Relaxed structures: P6/mmm LaCu2(10-11) on R-3m SmSI(0001)

7 cells of LaCu2(10-11) on 9 of SmSI(0001), with [4-51-3] along [41-50]; the film is strained by +1.8% and −0.8% in the plane and −0.5% along its normal. The learned potential PET-MAD placed the film on the substrate, for up to three pairs of terminations. DFT then relaxed up to 6 Å on each side of the interface, with the rest of the substrate held and the rest of the film rigid, and the same atoms of each slab alone.

The interface (70 Cu, 36 I, 35 La, 36 S and 36 Sm atoms), relaxed in r2SCAN+rVV10:
213
Lattice="-2.2784 11.8387 0 -13.6701 0 0 0 0 46.08" pbc="T T F"
I -9.114 0.001 7.125
I -4.557 0.001 7.125
I 0 0.001 7.125
I -11.392 3.947 7.125
I -6.835 3.947 7.125
I -2.279 3.947 7.125
I -13.67 7.894 7.125
I -9.114 7.894 7.125
I -4.557 7.894 7.125
Sm -13.671 2.631 9.068
Sm -9.114 2.631 9.068
Sm -4.558 2.631 9.068
Sm -11.393 6.577 9.068
Sm -6.836 6.577 9.068
Sm -2.279 6.577 9.068
Sm -13.671 10.523 9.068
Sm -9.114 10.523 9.068
Sm -4.558 10.523 9.068
S -11.391 1.316 9.786
S -6.834 1.316 9.786
S -2.277 1.316 9.786
S -13.669 5.262 9.786
S -9.113 5.262 9.786
S -4.556 5.262 9.786
S -11.391 9.209 9.786
S -6.834 9.209 9.786
S -2.277 9.209 9.786
S -13.67 2.631 11.795
S -9.113 2.631 11.795
S -4.557 2.631 11.795
S -11.392 6.577 11.795
S -6.835 6.577 11.795
S -2.278 6.577 11.795
S -13.67 10.523 11.795
S -9.113 10.523 11.795
S -4.557 10.523 11.795
Sm -11.392 1.315 12.557
Sm -6.835 1.315 12.557
Sm -2.278 1.315 12.557
Sm -13.67 5.262 12.557
Sm -9.113 5.262 12.557
Sm -4.557 5.262 12.557
Sm -11.392 9.208 12.557
Sm -6.835 9.208 12.557
Sm -2.278 9.208 12.557
I -9.113 0 14.559
I -4.557 0 14.559
I 0 0 14.559
I -11.392 3.946 14.559
I -6.835 3.946 14.559
I -2.278 3.946 14.559
I -13.67 7.892 14.559
I -9.113 7.892 14.559
I -4.557 7.892 14.559
I -13.67 2.631 17.875
I -9.113 2.631 17.875
I -4.557 2.631 17.875
I -11.392 6.577 17.875
I -6.835 6.577 17.875
I -2.278 6.577 17.875
I -13.67 10.523 17.875
I -9.113 10.523 17.875
I -4.557 10.523 17.875
Sm -11.392 1.315 19.878
Sm -6.835 1.315 19.878
Sm -2.278 1.315 19.878
Sm -13.67 5.262 19.878
Sm -9.113 5.262 19.878
Sm -4.557 5.262 19.878
Sm -11.392 9.208 19.878
Sm -6.835 9.208 19.878
Sm -2.278 9.208 19.878
S -9.113 0 20.639
S -4.557 0 20.639
S 0 0 20.639
S -11.392 3.946 20.639
S -6.835 3.946 20.639
S -2.278 3.946 20.639
S -13.67 7.892 20.639
S -9.113 7.892 20.639
S -4.557 7.892 20.639
S -6.821 1.305 22.743
S -9.108 5.276 22.732
S -11.394 9.234 22.742
S -11.389 1.341 22.755
S -2.283 1.295 22.777
S -4.563 5.223 22.779
S -13.662 5.275 22.768
S -6.83 9.179 22.761
S -2.274 9.205 22.774
Sm -13.653 0.007 23.359
Sm -9.103 0.021 23.387
Sm -6.864 3.926 23.368
Sm -2.266 3.936 23.359
Sm -11.367 3.971 23.377
Sm -13.647 7.91 23.37
Sm -9.127 7.899 23.383
Sm -4.556 7.863 23.356
Sm -6.848 11.804 23.36
I -9.085 2.642 25.542
I -13.651 2.711 25.531
I -6.818 6.479 25.524
I -2.228 6.575 25.519
I -4.464 10.434 25.527
I -9.121 10.478 25.534
I -13.649 10.645 25.549
I -4.471 2.483 25.552
I -11.351 6.657 25.553
La -11.853 1.483 28.202
La -6.454 3.239 28.227
La -14.481 4.904 28.222
La -9.01 6.573 28.229
La -3.449 8.339 28.245
La -11.551 9.937 28.195
La -6.103 11.737 28.226
Cu -3.46 2.882 28.631
Cu -6.043 6.239 28.637
Cu -8.985 1.079 28.733
Cu -14.209 7.888 28.715
Cu -8.636 9.579 28.669
Cu -3.141 11.321 28.662
Cu -11.609 4.464 28.752
Cu -1.27 1.848 29.018
Cu -3.849 5.248 29.019
Cu -6.441 8.616 29.042
Cu -14.626 10.27 29.047
Cu -6.787 0.123 29.087
Cu -9.418 3.476 29.113
Cu -12.027 6.861 29.092
Cu -5.015 1.586 30.305
Cu -13.161 3.186 30.325
Cu -7.614 4.942 30.325
Cu -2.087 6.607 30.33
Cu -10.213 8.295 30.315
Cu -4.69 10.032 30.318
Cu -12.83 11.642 30.317
La -13.589 0.136 31.175
Cu -2.997 0.434 31.247
La -8.019 1.832 31.215
Cu -11.077 2.11 31.185
La -2.526 3.511 31.17
La -10.629 5.221 31.214
Cu -13.695 5.485 31.212
La -5.121 6.89 31.181
Cu -8.186 7.191 31.246
La -13.246 8.603 31.193
Cu -2.657 8.875 31.245
La -7.705 10.276 31.196
Cu -10.762 10.575 31.202
Cu -5.594 3.814 31.25
Cu -1.728 1.399 33.238
Cu -9.864 3.09 33.238
Cu -4.331 4.782 33.238
Cu -12.468 6.473 33.238
Cu -6.935 8.164 33.238
Cu -15.072 9.855 33.238
Cu -9.539 11.547 33.238
La -4.8 1.67 33.684
La -12.937 3.361 33.684
La -7.404 5.052 33.684
La -1.871 6.744 33.684
La -10.008 8.435 33.684
La -4.475 10.126 33.684
La -12.612 11.817 33.684
Cu -13.408 0.246 34.128
Cu -7.875 1.937 34.128
Cu -2.341 3.628 34.128
Cu -10.478 5.32 34.128
Cu -4.945 7.011 34.128
Cu -13.082 8.702 34.128
Cu -7.549 10.393 34.128
Cu -12.053 1.332 35.923
Cu -6.52 3.023 35.923
Cu -0.986 4.715 35.923
Cu -9.123 6.406 35.923
Cu -3.59 8.097 35.923
Cu -11.727 9.789 35.923
Cu -6.194 11.48 35.923
La -1.439 1.617 36.246
La -9.576 3.308 36.246
La -4.043 4.999 36.246
La -12.18 6.691 36.246
La -6.647 8.382 36.246
La -14.784 10.073 36.246
La -9.25 11.764 36.246
Cu -10.057 0.181 36.847
Cu -4.524 1.873 36.847
Cu -12.661 3.564 36.847
Cu -7.128 5.255 36.847
Cu -1.594 6.946 36.847
Cu -9.731 8.637 36.847
Cu -4.198 10.329 36.847
Cu -8.568 1.389 38.47
Cu -3.035 3.08 38.47
Cu -11.172 4.772 38.47
Cu -5.639 6.463 38.47
Cu -13.776 8.154 38.47
Cu -8.243 9.845 38.47
Cu -2.71 11.537 38.47
La -11.623 1.658 38.926
La -6.089 3.349 38.926
La -14.226 5.04 38.926
La -8.693 6.731 38.926
La -3.16 8.423 38.926
La -11.297 10.114 38.926
La -5.764 11.805 38.926
Cu -6.517 0.286 39.098
Cu -0.983 1.977 39.098
Cu -9.12 3.668 39.098
Cu -3.587 5.36 39.098
Cu -11.724 7.051 39.098
Cu -6.191 8.742 39.098
Cu -14.328 10.433 39.098

The strained slab of P6/mmm LaCu2(10-11) alone (70 Cu and 35 La atoms), relaxed in r2SCAN+rVV10:
105
Lattice="-2.2784 11.8387 0 -13.6701 0 0 0 0 24" pbc="T T F"
Cu -8.435 1.48 6.481
Cu -2.903 3.172 6.481
Cu -11.04 4.862 6.481
Cu -5.506 6.555 6.48
Cu -13.643 8.245 6.481
Cu -8.11 9.936 6.481
Cu -2.577 11.628 6.481
La -3.334 0.095 6.772
La -11.471 1.786 6.772
La -5.938 3.478 6.772
La -14.075 5.169 6.772
La -8.542 6.859 6.773
La -3.008 8.552 6.772
La -11.146 10.242 6.773
Cu -6.42 0.346 7.134
Cu -0.887 2.038 7.134
Cu -9.024 3.728 7.134
Cu -3.491 5.42 7.133
Cu -11.628 7.111 7.134
Cu -6.094 8.803 7.133
Cu -14.232 10.494 7.134
Cu -5.025 1.489 8.847
Cu -13.162 3.18 8.847
Cu -7.629 4.871 8.847
Cu -2.096 6.563 8.847
Cu -10.233 8.254 8.847
Cu -4.699 9.945 8.846
Cu -12.837 11.636 8.847
La -13.651 0.042 9.363
La -8.117 1.732 9.363
La -2.584 3.424 9.363
La -10.721 5.115 9.363
La -5.188 6.807 9.363
La -13.325 8.498 9.363
La -7.792 10.189 9.363
Cu -3.045 0.325 9.783
Cu -11.182 2.016 9.784
Cu -5.649 3.707 9.784
Cu -13.786 5.399 9.784
Cu -8.252 7.09 9.784
Cu -2.719 8.781 9.784
Cu -10.856 10.472 9.784
Cu -1.673 1.437 11.559
Cu -9.81 3.128 11.559
Cu -4.277 4.819 11.559
Cu -12.414 6.51 11.559
Cu -6.881 8.202 11.559
Cu -15.018 9.893 11.559
Cu -9.485 11.584 11.559
La -10.279 0.016 12.005
La -4.746 1.707 12.005
La -12.883 3.399 12.005
La -7.349 5.09 12.005
La -1.816 6.781 12.005
La -9.953 8.472 12.005
La -4.42 10.164 12.005
Cu -13.353 0.283 12.449
Cu -7.82 1.975 12.449
Cu -2.287 3.666 12.449
Cu -10.424 5.357 12.449
Cu -4.891 7.048 12.449
Cu -13.028 8.74 12.449
Cu -7.495 10.431 12.449
Cu -11.998 1.37 14.244
Cu -6.465 3.061 14.244
Cu -0.932 4.752 14.244
Cu -9.069 6.443 14.244
Cu -3.536 8.135 14.244
Cu -11.673 9.826 14.244
Cu -6.14 11.517 14.244
La -1.384 1.654 14.567
La -9.521 3.345 14.567
La -3.988 5.037 14.567
La -12.125 6.728 14.567
La -6.592 8.419 14.567
La -14.729 10.11 14.567
La -9.196 11.802 14.567
Cu -10.002 0.219 15.167
Cu -4.469 1.91 15.167
Cu -12.606 3.601 15.167
Cu -7.073 5.293 15.167
Cu -1.54 6.984 15.167
Cu -9.677 8.675 15.167
Cu -4.144 10.366 15.167
Cu -8.514 1.427 16.79
Cu -2.981 3.118 16.79
Cu -11.118 4.809 16.79
Cu -5.585 6.5 16.79
Cu -13.722 8.192 16.79
Cu -8.188 9.883 16.79
Cu -2.655 11.574 16.79
La -3.431 0.004 17.246
La -11.568 1.695 17.246
La -6.035 3.386 17.246
La -14.172 5.078 17.246
La -8.639 6.769 17.246
La -3.106 8.46 17.246
La -11.243 10.152 17.246
Cu -6.462 0.324 17.418
Cu -0.929 2.015 17.418
Cu -9.066 3.706 17.418
Cu -3.533 5.397 17.418
Cu -11.67 7.088 17.418
Cu -6.137 8.78 17.418
Cu -14.274 10.471 17.418
